Relaxed point defects in Sr2Ti6O11N2 (C2/m)

Each is one defect in a periodic cell, named by the atoms that it adds and removes. Nearby atoms may have rearranged, and its site needn't be the most stable one. Unless it was free, the lattice is the bulk crystal's, which may come from another functional.

One interstitial N atom (N11O55Sr10Ti30, charge +1), loosely relaxed in r2SCAN:
106
Lattice="6.0362 1.9275 9.1119 1.3809 7.7102 -9.0399 -7.417 9.6377 -0.0719" pbc="T T T"
O -1.179 11.606 -8.221
O -4.147 15.436 -8.072
Sr 0.265 9.639 -6.954
Ti -2.458 11.576 -6.865
N -2.894 13.482 -6.841
O 1.972 7.695 -6.358
O -1.033 7.726 -5.589
O -1.05 11.558 -5.584
O -3.721 11.575 -5.175
Ti -4.19 13.503 -5.215
O -3.641 15.467 -5.195
Ti 3.159 7.7 -4.952
O -2.381 17.347 -3.953
Ti -1.848 7.721 -3.896
O -2.358 9.639 -3.906
Ti -1.869 11.556 -3.855
O -2.374 13.47 -3.879
Ti -1.828 15.381 -3.898
O -5.003 13.517 -3.492
O 2.306 7.685 -3.407
O 2.389 11.562 -3.436
O -0.507 3.826 -2.687
O -0.514 7.732 -2.674
O -0.507 11.539 -2.668
O -0.504 15.454 -2.648
N -3.164 7.709 -2.23
Ti -3.572 9.632 -2.151
Sr -6.34 11.568 -2.158
N -3.158 11.563 -2.223
Ti -3.579 13.486 -2.204
N -3.166 15.401 -2.222
N 4.191 9.643 -2.146
Ti 3.824 11.597 -2.142
Sr 1.072 13.493 -2.097
Sr 1.03 5.763 -1.975
Ti 3.91 7.669 -2.038
Sr 1.085 9.632 -1.92
O -1.735 5.774 -1.064
O -1.694 13.502 -1.048
O -1.905 17.35 -0.994
Ti -1.669 7.692 -0.888
O -1.871 9.636 -0.946
Ti -1.669 11.571 -0.87
O -4.885 13.461 -0.873
Ti -1.668 15.382 -0.871
Ti -1.709 3.866 -0.849
O 2.547 7.662 -0.815
O -4.889 9.649 -0.843
Ti 5.633 9.679 -0.848
O 2.525 11.634 -0.812
O -0.015 3.817 0.008
O 0.037 7.823 -0.017
O 0.017 11.428 0.015
O -0.01 15.615 0.039
O -0.029 19.155 -0.004
O -2.508 7.561 0.787
Ti -5.893 9.623 0.757
O -2.542 11.726 0.779
O -2.542 15.357 0.81
Ti 1.666 3.808 0.857
Ti 1.74 7.65 0.883
O 4.899 9.659 0.905
Ti 1.734 11.622 0.87
Ti 1.681 15.452 0.855
O 1.8 1.902 1.038
O 1.78 5.761 1.002
O 1.879 9.638 1.012
O 1.74 13.519 1.029
Sr -0.655 9.626 1.736
Sr -1.021 5.747 2.062
Ti -3.767 7.617 2.131
Sr 6.312 7.701 2.063
N -4.191 9.646 2.088
Ti -3.781 11.665 2.139
Sr -1.01 13.514 2.077
Ti 3.595 5.762 2.216
N 3.199 7.696 2.243
Ti 3.558 9.648 2.182
N 3.125 3.865 2.266
N 3.178 11.585 2.251
N -3.008 9.646 2.359
O 0.484 3.817 2.705
O 0.559 7.679 2.657
O 0.538 11.58 2.69
O 0.497 15.466 2.713
O 4.989 5.763 3.518
O -2.368 7.383 3.541
O -2.391 11.9 3.547
O 2.376 1.879 3.92
Ti 1.829 3.857 3.898
O 2.319 5.775 3.923
Ti 1.885 7.703 3.892
O 2.344 9.638 3.919
Ti 1.855 11.565 3.923
Ti -3.25 11.605 5.134
O 3.633 3.877 5.23
Ti 4.176 5.785 5.239
O 3.695 7.71 5.184
O 1.048 7.718 5.596
O 1.031 11.57 5.625
O -1.947 11.564 6.417
N 2.868 5.798 6.874
Ti 2.461 7.722 6.902
Sr -0.321 9.64 7.008
O 4.195 3.859 8.111
O 1.143 7.697 8.223

One interstitial N atom (N11O55Sr10Ti30, charge +3), loosely relaxed in r2SCAN:
106
Lattice="6.0362 1.9275 9.1119 1.3809 7.7102 -9.0399 -7.417 9.6377 -0.0719" pbc="T T T"
O -1.153 11.489 -8.228
O -4.148 15.403 -8.117
Sr 0.309 9.659 -6.952
Ti -2.464 11.538 -6.941
N -2.82 13.487 -6.888
O 1.892 7.706 -6.402
O -1.045 7.709 -5.605
O -1.004 11.56 -5.605
Ti 3.229 7.761 -5.181
O -3.644 11.539 -5.222
Ti -4.162 13.436 -5.232
O -3.653 15.417 -5.195
Ti -1.807 15.423 -4.129
Ti -1.862 7.696 -3.881
O -2.331 9.631 -3.928
Ti -1.816 11.526 -3.947
O -2.42 13.53 -3.886
O -2.427 17.296 -3.883
O -5.021 13.194 -3.594
O 2.39 7.985 -3.52
O 2.414 11.596 -3.479
N 2.838 5.775 -2.941
O -0.543 3.859 -2.674
O -0.534 7.713 -2.661
O -0.513 11.611 -2.709
O -0.711 15.417 -2.67
Ti -3.681 9.578 -2.281
N -3.707 15.414 -2.28
N -3.164 7.729 -2.234
N 4.262 9.739 -2.172
N -3.137 11.443 -2.222
Sr -6.477 11.545 -2.157
Ti 3.778 11.631 -2.199
Ti -3.605 13.157 -2.206
Ti 3.798 8.027 -2.136
Sr 0.985 9.668 -2.1
Sr 1.05 13.509 -2.068
Sr 0.661 5.781 -1.651
O -2.009 13.562 -1.127
O -2.009 17.276 -1.125
O -1.881 5.78 -1.011
Ti -1.725 3.817 -0.867
Ti -1.696 7.763 -0.869
O 2.462 7.796 -0.863
O -4.912 9.649 -0.908
O -1.568 9.665 -0.929
O -4.942 13.4 -0.94
Ti 5.759 9.648 -0.751
O 2.517 11.543 -0.843
Ti -1.617 11.554 -0.83
Ti -1.59 15.419 -0.81
O -0.027 3.999 0.02
O 0.006 11.932 -0.037
O -0.003 15.437 -0.044
O -0.007 18.979 -0.045
O -0.047 7.49 0.055
Ti 1.683 3.857 0.842
O -2.558 7.772 0.791
Ti -5.75 9.658 0.78
O -2.517 11.58 0.796
Ti 1.688 11.551 0.836
O -2.515 15.424 0.809
O 1.902 5.779 0.943
Ti 1.674 7.736 0.86
O 4.887 9.633 0.876
Ti 1.756 15.377 0.908
O 1.747 1.913 0.994
O 1.659 9.653 0.974
O 1.903 13.503 1.007
Sr -1.063 5.781 1.934
Ti -3.919 7.733 1.993
Sr -1.049 9.623 2.029
N -4.264 9.648 2.139
Ti -3.853 11.567 2.094
Sr -1.093 13.482 2.092
N 3.172 3.85 2.211
Ti 3.557 5.797 2.156
N 3.154 7.727 2.206
Sr 6.346 7.714 2.184
Ti 3.586 9.623 2.228
N 3.145 11.539 2.211
O 0.526 3.869 2.65
O 0.508 11.585 2.643
O 0.561 15.408 2.615
O 0.518 7.688 2.667
O -2.304 7.728 3.395
O -2.413 11.519 3.415
O 5.006 5.795 3.5
Ti 1.877 3.876 3.835
Ti 1.859 11.55 3.83
O 2.377 1.947 3.88
O 2.361 5.788 3.898
Ti 1.835 7.701 3.896
O 2.343 9.638 3.904
Ti -3.213 11.59 5.097
O 3.719 3.855 5.174
Ti 4.192 5.802 5.185
O 3.685 7.716 5.19
O 1.022 7.717 5.591
O 1.007 11.537 5.56
O -1.903 11.51 6.318
N 2.856 5.779 6.874
Ti 2.455 7.709 6.932
Sr -0.357 9.612 7.017
O 4.372 3.826 8.118
O 1.124 7.711 8.205

One interstitial N atom (N11O55Sr10Ti30, charge -1), loosely relaxed in r2SCAN:
106
Lattice="6.0362 1.9275 9.1119 1.3809 7.7102 -9.0399 -7.417 9.6377 -0.0719" pbc="T T T"
O -1.154 11.632 -8.236
O -4.207 15.431 -8.041
Sr 0.338 9.626 -7.077
Ti -2.448 11.568 -6.87
N -2.898 13.485 -6.861
O 1.793 7.7 -6.308
O -1.06 7.728 -5.601
O -1.048 11.57 -5.603
O -3.708 11.563 -5.205
Ti -4.192 13.504 -5.237
Ti 3.12 7.701 -5.063
O -3.744 15.389 -5.138
Ti -1.853 7.734 -3.889
O -2.369 9.64 -3.927
O -2.329 13.487 -3.925
Ti -1.883 15.431 -3.875
O -2.397 17.344 -3.875
Ti -1.867 11.544 -3.848
O -5.001 13.461 -3.489
O 2.358 7.674 -3.369
O 2.414 11.64 -3.421
O -0.481 3.831 -2.726
O -0.512 7.758 -2.692
O -0.485 11.511 -2.712
O -0.499 15.457 -2.716
N -3.174 7.707 -2.236
N 4.207 9.642 -2.17
N -3.143 11.575 -2.23
Ti -3.594 13.483 -2.236
N -3.151 15.4 -2.228
Ti 3.864 7.703 -2.07
Ti -3.608 9.639 -2.146
Ti 3.843 11.578 -2.11
Sr 1.033 5.796 -2.007
Sr -6.391 11.559 -2.027
Sr 1.05 13.48 -2.036
Sr 1.07 9.631 -1.909
O -1.669 5.762 -1.128
O -1.608 13.51 -1.102
O -5.029 9.647 -1.02
O -1.863 17.356 -1.002
Ti -1.685 3.878 -0.859
O -1.98 9.633 -0.893
Ti -1.672 15.383 -0.869
Ti -1.706 7.686 -0.833
O 2.558 7.655 -0.768
Ti 5.748 9.646 -0.8
Ti -1.685 11.593 -0.814
O 2.555 11.623 -0.794
O -4.837 13.488 -0.848
O 0.031 11.309 -0.063
O 0.02 3.711 -0.037
O 0.024 7.907 -0.049
O 0.019 15.646 -0.025
O -0.013 19.25 0.005
O -2.435 7.379 0.816
O -2.423 11.89 0.828
O -2.534 15.35 0.8
Ti 1.691 3.859 0.882
Ti 1.681 7.706 0.891
Ti -5.677 9.636 0.854
O 4.871 9.646 0.882
Ti 1.683 11.575 0.891
Ti 1.693 15.413 0.863
O 1.722 5.775 1.008
O 1.871 9.633 1.017
O 1.686 13.499 0.987
O 1.801 1.914 1.076
N -3.648 9.641 1.311
Sr -1.014 9.634 1.849
Sr 6.384 7.713 1.973
Ti -3.825 7.715 2.121
Ti -3.829 11.56 2.127
Sr -1.083 5.766 2.168
Ti 3.581 5.77 2.217
N 3.165 7.697 2.242
Ti 3.573 9.646 2.191
N 3.168 11.584 2.216
Sr -1.085 13.505 2.195
N 3.143 3.855 2.255
N -4.401 9.638 2.437
O 0.506 11.556 2.647
O 0.486 3.847 2.692
O 0.509 7.713 2.672
O 0.484 15.431 2.689
O -2.445 7.759 3.435
O -2.462 11.509 3.446
O 4.988 5.767 3.498
Ti 1.832 3.844 3.906
O 2.337 5.791 3.911
Ti 1.87 7.714 3.878
O 2.325 9.64 3.91
Ti 1.837 11.561 3.903
O 2.276 1.953 3.986
O 3.693 3.854 5.185
Ti 4.176 5.782 5.237
O 3.697 7.717 5.174
Ti -3.301 11.557 5.169
O 1.044 7.689 5.599
O 1.015 11.587 5.55
O -1.93 11.56 6.359
N 2.899 5.793 6.858
Ti 2.464 7.717 6.876
Sr -0.346 9.65 7.066
O 4.206 3.852 8.095
O 1.185 7.687 8.241

One interstitial N atom (N11O55Sr10Ti30, charge -3), relaxed in r2SCAN:
106
Lattice="6.0362 1.9275 9.1119 1.3809 7.7102 -9.0399 -7.417 9.6377 -0.0719" pbc="T T T"
O -1.177 11.688 -8.201
O -4.406 15.418 -8.132
Sr 0.196 9.731 -7.076
N -2.994 13.55 -6.86
Ti -2.534 11.663 -6.839
O 1.755 7.886 -6.591
O -1.047 7.757 -5.607
O -1.03 11.634 -5.597
O -3.642 11.512 -5.178
Ti -4.704 13.961 -5.176
Ti 2.743 7.268 -5.115
O -3.421 15.418 -5.143
N 1.583 5.8 -4.875
Ti -1.834 7.717 -3.895
O -2.318 9.62 -3.921
Ti -1.858 11.593 -3.881
Ti -1.768 15.408 -3.893
O -2.206 13.481 -3.802
O -2.214 17.349 -3.828
O -4.999 13.316 -3.451
O 2.428 7.885 -3.37
O 2.41 11.577 -3.436
O -0.506 3.81 -2.659
O -0.48 7.731 -2.674
O -0.426 15.413 -2.709
O -0.508 11.53 -2.65
Sr 1.133 5.765 -2.328
N -3.112 7.691 -2.251
N -3.141 15.419 -2.276
Ti 3.921 7.731 -2.178
Ti -3.58 9.605 -2.175
N 4.266 9.65 -2.166
N -3.166 11.539 -2.225
Ti -3.515 13.47 -2.213
Ti 3.838 11.575 -2.128
Sr -6.328 11.544 -1.983
Sr 1.082 9.644 -1.939
Sr 1.025 13.499 -1.893
O -1.71 5.785 -1.008
O -1.809 9.619 -1.005
O -1.863 13.467 -0.964
O -1.752 17.354 -1.007
Ti -1.644 7.688 -0.893
O -4.837 9.567 -0.869
Ti -1.707 3.873 -0.824
O 2.551 3.935 -0.816
O 2.612 7.669 -0.792
Ti 5.726 9.666 -0.791
Ti -1.719 11.526 -0.84
O 2.517 11.547 -0.823
Ti -1.714 15.417 -0.833
O 0.012 15.287 -0.162
O -0.013 3.685 0.031
O 0.036 7.862 0.014
O -0.008 11.566 0.029
Ti 1.713 3.846 0.844
O -2.513 7.675 0.797
Ti 1.748 7.689 0.833
O -2.565 11.475 0.83
O 1.912 1.925 0.927
O 4.869 5.793 0.896
Ti -5.786 9.638 0.859
O 4.91 9.62 0.896
Ti 1.72 11.589 0.905
Ti 1.617 15.424 0.94
O 1.849 9.646 1.021
O 1.872 13.49 0.953
O 1.73 5.779 1.059
Sr -0.986 9.625 1.93
Sr -0.999 5.785 2.039
Sr -1.191 13.397 1.981
Ti -3.794 7.704 2.141
N 3.175 3.839 2.217
N 3.193 7.704 2.237
Sr 6.226 7.71 2.187
N -4.36 9.572 2.178
Ti 3.553 9.661 2.201
Ti -3.928 11.479 2.175
N 3.209 11.589 2.22
Ti 3.54 5.747 2.253
O 0.355 15.25 2.463
O 0.508 3.819 2.68
O 0.529 7.727 2.696
O 0.549 11.582 2.666
O -2.325 7.693 3.399
O -2.418 11.528 3.417
O 4.964 5.712 3.52
O 2.368 1.964 3.911
Ti 1.859 3.789 3.899
O 2.336 5.787 3.915
Ti 1.885 7.717 3.88
O 2.373 9.636 3.911
Ti 1.895 11.618 3.917
Ti -3.243 11.54 5.122
O 3.676 3.868 5.204
O 3.739 7.704 5.178
Ti 4.177 5.778 5.257
O 1.066 7.724 5.594
O 1.052 11.53 5.604
O -1.882 11.631 6.303
N 2.876 5.8 6.88
Ti 2.427 7.721 6.919
Sr -0.386 9.662 7.145
O 4.122 3.877 8.16
O 1.18 7.752 8.239
O -1.336 11.704 8.841

One interstitial N atom (N11O55Sr10Ti30, charge +2, atomic moments summing to 0.8 μB), loosely relaxed in r2SCAN:
106
Lattice="6.0362 1.9275 9.1119 1.3809 7.7102 -9.0399 -7.417 9.6377 -0.0719" pbc="T T T"
O -1.177 11.584 -8.221
O -4.101 15.452 -8.036
Sr 0.28 9.632 -6.932
Ti -2.44 11.538 -6.86
N -2.9 13.437 -6.851
O 1.994 7.697 -6.37
O -1.031 7.727 -5.588
O -1.048 11.545 -5.58
O -3.724 11.57 -5.17
Ti -4.21 13.482 -5.189
O -3.643 15.455 -5.21
Ti 3.159 7.698 -4.951
O -2.392 17.343 -3.958
Ti -1.85 7.724 -3.898
O -2.361 9.639 -3.901
Ti -1.872 11.553 -3.851
O -2.382 13.471 -3.883
Ti -1.844 15.381 -3.892
O -5.015 13.517 -3.488
O 2.301 7.686 -3.412
O 2.382 11.557 -3.434
O -0.52 3.833 -2.677
O -0.526 7.732 -2.665
O -0.515 11.543 -2.661
O -0.517 15.449 -2.651
N -3.17 7.711 -2.223
Ti -3.571 9.633 -2.152
N 4.194 9.64 -2.157
Sr -6.342 11.567 -2.191
N -3.16 11.566 -2.218
Ti -3.574 13.483 -2.194
N -3.167 15.402 -2.226
Ti 3.835 11.593 -2.135
Sr 1.073 13.491 -2.11
Sr 1.026 5.774 -1.991
Ti 3.905 7.675 -2.036
Sr 1.077 9.635 -1.933
O -1.757 5.772 -1.045
O -1.717 13.505 -1.033
O -1.912 17.355 -1
Ti -1.723 3.863 -0.859
Ti -1.676 7.695 -0.879
O -1.881 9.635 -0.936
O -4.892 9.654 -0.851
Ti -1.672 11.569 -0.863
O -4.891 13.457 -0.874
Ti -1.678 15.39 -0.874
O 2.546 7.664 -0.818
Ti 5.64 9.675 -0.846
O 2.534 11.634 -0.814
O -0.017 3.789 0.015
O 0.037 7.81 -0.019
O 0.023 11.425 0.003
O -0.011 15.658 0.038
O -0.019 19.17 -0.001
Ti -5.881 9.622 0.747
Ti 1.645 3.825 0.835
O -2.496 7.575 0.819
O -2.526 11.713 0.808
O -2.536 15.373 0.813
Ti 1.654 15.437 0.833
Ti 1.736 7.656 0.874
O 4.905 9.665 0.903
Ti 1.73 11.622 0.858
O 1.773 5.761 0.999
O 1.883 9.638 1.006
O 1.713 13.52 1.017
O 1.862 1.894 1.076
Sr -0.618 9.626 1.712
Sr -0.992 5.747 2.041
Ti -3.782 7.476 2.142
Sr 6.325 7.709 2.081
N -4.104 9.641 2.134
Ti -3.802 11.792 2.137
Sr -0.991 13.517 2.072
Ti 3.605 5.799 2.216
N 3.198 7.702 2.241
Ti 3.565 9.648 2.18
N 3.172 11.58 2.248
N 3.127 3.902 2.26
N -2.956 9.641 2.381
O 0.49 3.82 2.705
O 0.56 7.678 2.657
O 0.535 11.582 2.688
O 0.498 15.465 2.717
O 4.991 5.776 3.521
O -2.388 7.403 3.521
O -2.411 11.866 3.519
O 2.377 1.883 3.902
Ti 1.815 3.875 3.92
O 2.318 5.781 3.929
Ti 1.875 7.71 3.9
O 2.341 9.639 3.919
Ti 1.847 11.559 3.924
Ti -3.26 11.598 5.138
O 3.632 3.873 5.219
Ti 4.171 5.791 5.236
O 3.688 7.713 5.192
O 1.041 7.719 5.599
O 1.027 11.569 5.624
O -1.948 11.558 6.406
N 2.86 5.797 6.876
Ti 2.461 7.728 6.905
Sr -0.314 9.638 6.965
O 4.192 3.853 8.095
O 1.137 7.703 8.226

One interstitial N atom (N11O55Sr10Ti30, charge -2, atomic moments summing to 0.7 μB), loosely relaxed in r2SCAN:
106
Lattice="6.0362 1.9275 9.1119 1.3809 7.7102 -9.0399 -7.417 9.6377 -0.0719" pbc="T T T"
O -4.87 15.421 -8.349
O -1.182 11.746 -8.195
Sr 0.194 9.716 -7.143
Ti -2.537 11.691 -6.894
N -3.068 13.647 -6.862
O 1.752 7.893 -6.56
O -1.055 7.736 -5.599
O -1.043 11.687 -5.591
Ti -4.497 13.791 -5.253
Ti 2.938 7.451 -5.232
O -3.671 11.59 -5.197
O -3.404 15.439 -5.028
N 1.759 5.813 -4.903
Ti -1.845 7.72 -3.894
O -2.328 9.644 -3.927
Ti -1.861 11.605 -3.9
O -2.248 13.49 -3.796
Ti -1.779 15.403 -3.789
O -2.169 17.345 -3.797
O 2.408 11.514 -3.451
O -4.97 13.347 -3.478
O 2.483 7.866 -3.392
O -0.486 7.72 -2.681
O -0.546 3.818 -2.639
O -0.533 11.555 -2.634
O -0.428 15.381 -2.59
Sr 1.12 5.762 -2.358
N -3.119 7.7 -2.252
Ti 3.895 7.739 -2.194
Ti -3.575 9.614 -2.186
N -3.195 11.536 -2.216
Ti -3.543 13.469 -2.18
N -3.11 15.434 -2.216
N 4.303 9.632 -2.14
Ti 3.842 11.559 -2.111
Sr 1.062 9.636 -1.966
Sr -6.315 11.572 -2.045
Sr 1.069 13.473 -1.912
O -1.762 5.792 -1.013
O -1.809 9.615 -1.021
Ti -1.657 7.691 -0.871
O -4.889 9.513 -0.89
Ti -1.719 11.535 -0.858
O -1.977 13.441 -0.907
O -1.586 17.354 -0.928
Ti -1.713 3.871 -0.845
O 2.481 3.952 -0.844
O 2.614 7.675 -0.791
Ti 5.747 9.647 -0.777
O 2.49 11.523 -0.841
Ti -1.68 15.421 -0.81
O 0 0.472 -0.14
O -0.036 14.927 -0.051
O 0.039 7.842 0.006
O -0.014 11.605 0.045
O -0.04 3.697 0.059
O -2.486 7.69 0.848
Ti 1.754 7.684 0.835
Ti -5.864 9.588 0.756
O -2.556 11.394 0.84
Ti 1.71 3.811 0.851
O 4.872 5.836 0.917
O 4.905 9.588 0.902
O -5.455 11.547 0.852
Ti 1.73 11.614 0.896
Ti 1.541 15.488 0.854
O 1.841 9.655 1.037
O 1.946 13.508 0.953
O 1.745 5.766 1.074
Sr -0.9 9.652 1.902
Sr -1.168 13.414 1.91
Sr -0.924 5.752 2.022
Ti -3.914 11.454 2.13
N 3.199 3.805 2.222
Ti 3.539 5.738 2.25
Sr 6.239 7.709 2.234
N -4.444 9.484 2.164
Ti 3.549 9.659 2.204
N 3.228 11.616 2.23
Ti -3.656 7.705 2.296
N 3.183 7.703 2.251
O 0.366 15.254 2.52
O 0.53 3.776 2.676
O 0.533 7.721 2.691
O 0.564 11.618 2.661
O -2.42 11.479 3.423
O 4.954 5.734 3.538
O -2.25 7.681 3.502
O 2.354 1.875 3.896
Ti 1.864 3.746 3.906
O 2.323 5.764 3.923
Ti 1.884 7.715 3.874
O 2.361 9.652 3.907
Ti 1.906 11.647 3.901
Ti -3.205 11.54 5.127
O 3.671 3.843 5.2
Ti 4.143 5.772 5.249
O 3.715 7.706 5.189
O 1.055 7.75 5.594
O 1.057 11.545 5.59
O -1.861 11.639 6.331
N 2.83 5.8 6.869
Ti 2.427 7.73 6.915
Sr -0.333 9.662 6.959
O 4.033 3.901 8.189
O 1.125 7.812 8.226

One interstitial Sr atom (N10O55Sr11Ti30, charge +2), loosely relaxed in r2SCAN:
106
Lattice="6.0362 1.9275 9.1119 1.3809 7.7102 -9.0399 -7.417 9.6377 -0.0719" pbc="T T T"
O 1.383 7.7 -9.017
O -1.165 11.529 -8.229
O -4.202 15.419 -8.121
Sr 0.379 9.594 -7.047
Ti -2.462 11.535 -6.89
N -2.868 13.482 -6.868
O 1.846 7.558 -6.264
O -1.008 7.596 -5.589
O -1.042 11.576 -5.607
Ti -4.125 13.464 -5.255
Ti 3.282 7.734 -5.162
O -3.714 11.559 -5.193
O -3.666 15.419 -5.189
Sr 0.691 5.786 -4.527
Ti -1.91 7.74 -3.863
O -2.317 9.644 -3.923
Ti -1.84 11.581 -3.881
O -2.344 13.494 -3.935
Ti -1.859 15.423 -3.917
O -2.346 17.345 -3.931
O -5.022 13.604 -3.527
O 2.397 7.581 -3.446
O 2.428 11.586 -3.434
O -0.457 4.008 -2.781
O -0.465 7.56 -2.773
O -0.496 11.574 -2.682
O -0.518 15.413 -2.676
N -3.158 11.575 -2.27
N -3.161 7.715 -2.248
N 4.243 9.632 -2.193
Ti -3.565 9.662 -2.226
Ti -3.623 13.497 -2.218
N -3.156 15.411 -2.246
Ti 3.802 7.686 -2.117
Sr -6.41 11.603 -2.075
Ti 3.828 11.564 -2.132
Sr 1.081 13.481 -2.033
Sr 1.005 9.602 -1.95
Sr 1.006 5.787 -1.401
O -1.767 9.632 -1.059
O -1.822 5.781 -0.995
O -1.793 13.484 -1.017
Ti -1.688 15.371 -0.959
O -1.818 17.346 -1
O -4.863 9.671 -0.887
Ti 5.712 9.657 -0.882
Ti -1.686 11.564 -0.882
Ti -1.707 3.856 -0.831
Ti -1.717 7.717 -0.825
O 2.554 7.736 -0.778
O 2.558 11.579 -0.794
O -4.862 13.437 -0.85
O 0.008 3.865 -0.025
O 0 7.701 -0.032
O 0.003 11.561 -0.002
O 0.009 15.43 0.022
O -2.542 7.729 0.82
Ti -5.701 9.631 0.754
O 4.869 9.69 0.846
O -2.55 11.55 0.791
O -2.546 15.393 0.776
Ti 1.724 15.412 0.821
Ti 1.713 3.832 0.948
Ti 1.689 11.563 0.876
O 1.828 5.783 0.998
Ti 1.694 7.756 0.958
O 1.805 9.643 1.016
O 1.761 1.915 1.075
O 1.774 13.496 1.054
Sr 6.424 7.702 1.473
Sr -1.003 13.525 1.947
Sr -1.075 9.647 2.028
Sr -1.1 5.78 2.096
Ti -3.871 7.71 2.136
Ti -3.821 11.564 2.128
Ti 3.619 5.803 2.187
N 3.163 7.717 2.245
N -4.261 9.64 2.179
Ti 3.63 9.634 2.212
N 3.181 3.857 2.263
N 3.164 11.554 2.266
O 0.525 3.864 2.673
O 0.526 7.714 2.671
O 0.501 11.556 2.678
O 0.473 15.561 2.761
O -2.412 7.704 3.432
O -2.421 11.541 3.431
O 5.026 5.909 3.517
O 2.331 1.93 3.933
Ti 1.865 3.87 3.901
O 2.352 5.785 3.928
Ti 1.869 7.708 3.913
O 2.35 9.636 3.931
Ti 1.844 11.55 3.877
Ti -3.24 11.548 5.134
O 3.712 3.848 5.175
Ti 4.139 5.752 5.231
O 3.677 7.709 5.183
O 1.042 7.713 5.605
O 1.049 11.553 5.605
O -1.9 11.551 6.363
N 2.889 5.777 6.86
Ti 2.5 7.705 6.899
Sr -0.276 9.634 6.944
O 4.284 3.864 8.034
O 1.174 7.687 8.217

One interstitial Ti atom (N10O55Sr10Ti31, charge +4), loosely relaxed in r2SCAN:
106
Lattice="6.0362 1.9275 9.1119 1.3809 7.7102 -9.0399 -7.417 9.6377 -0.0719" pbc="T T T"
O -1.132 11.541 -8.235
O -4.355 15.426 -8.077
Ti -2.473 11.574 -6.987
Sr 0.227 9.684 -6.874
N -2.852 13.504 -6.883
O 1.882 7.703 -6.339
O -1.034 7.713 -5.61
O -1.025 11.564 -5.62
O -3.664 11.576 -5.198
Ti -4.214 13.451 -5.205
O -3.713 15.431 -5.197
Ti 3.239 7.703 -5.013
O -2.308 9.641 -3.982
Ti -1.839 11.626 -3.962
Ti -1.855 7.658 -3.936
O -2.328 13.498 -3.926
O -2.4 17.338 -3.947
Ti -1.872 15.401 -3.818
O -5.003 13.492 -3.516
O 2.379 7.709 -3.444
O 2.421 11.55 -3.448
O -0.521 3.856 -2.658
O -0.496 7.69 -2.662
O -0.495 11.59 -2.665
O -0.512 15.441 -2.657
Ti -3.545 9.638 -2.486
N -3.134 7.733 -2.299
N -3.136 11.545 -2.301
N 4.25 9.634 -2.166
Ti -3.588 13.445 -2.18
N -3.175 15.401 -2.244
Ti 3.887 7.685 -2.051
Sr 1.178 9.641 -2.122
Sr -6.379 11.541 -2.12
Ti 3.862 11.597 -2.138
Sr 1.122 5.723 -1.969
Sr 1.139 13.551 -2.038
O -1.894 5.806 -0.978
Ti -1.544 7.635 -1.009
O -1.799 9.638 -0.99
Ti -1.551 11.633 -1.02
O -1.9 13.471 -0.971
O -1.851 17.334 -1.011
Ti -1.686 3.844 -0.896
O -4.886 13.394 -0.879
O 2.507 7.726 -0.832
O -4.682 9.638 -0.778
Ti 5.688 9.656 -0.793
O 2.51 11.542 -0.846
Ti -1.688 15.414 -0.837
O 0.004 4.048 -0.022
O -0.029 11.725 0.049
O 0.003 15.273 -0.028
O -0.025 7.544 0.056
Ti -3.249 9.639 0.352
O -2.622 7.909 0.765
O -2.639 11.372 0.756
Ti 1.696 11.572 0.823
O -2.51 15.429 0.834
Ti 1.646 3.821 0.859
Ti 1.697 7.699 0.881
O 4.943 9.646 0.905
Ti 1.663 15.455 0.863
O 1.669 1.918 1.048
O 1.895 5.775 1.001
Ti -6.011 9.639 0.963
O 1.814 9.635 1.016
O 1.895 13.501 0.99
Sr -1.019 5.773 1.914
N -4.211 9.631 2.034
Sr -1.042 13.491 1.95
N 3.175 3.841 2.237
Ti 3.556 5.78 2.173
N 3.19 7.709 2.24
Ti 3.558 9.625 2.164
N 3.174 11.566 2.234
Ti -3.87 7.625 2.286
Sr 6.266 7.655 2.268
Ti -3.893 11.649 2.268
Sr -0.907 9.631 2.577
O 0.509 3.89 2.673
O 0.544 7.663 2.688
O 0.521 11.612 2.67
O 0.512 15.376 2.677
O -2.437 11.573 3.439
O 4.996 5.769 3.52
O -2.425 7.703 3.459
Ti 1.907 11.581 3.791
O 2.318 1.906 3.914
Ti 1.827 3.902 3.9
O 2.352 5.775 3.921
Ti 1.882 7.692 3.905
O 2.347 9.641 3.899
O 3.684 3.85 5.197
Ti 4.2 5.772 5.208
O 3.713 7.706 5.175
Ti -3.259 11.579 5.191
O 1.045 7.735 5.592
O 1.01 11.56 5.568
O -1.894 11.532 6.324
N 2.855 5.795 6.87
Ti 2.454 7.744 6.919
Sr -0.325 9.659 7.113
O 4.238 3.863 8.084
O 1.161 7.791 8.236
O -1.311 11.541 8.848
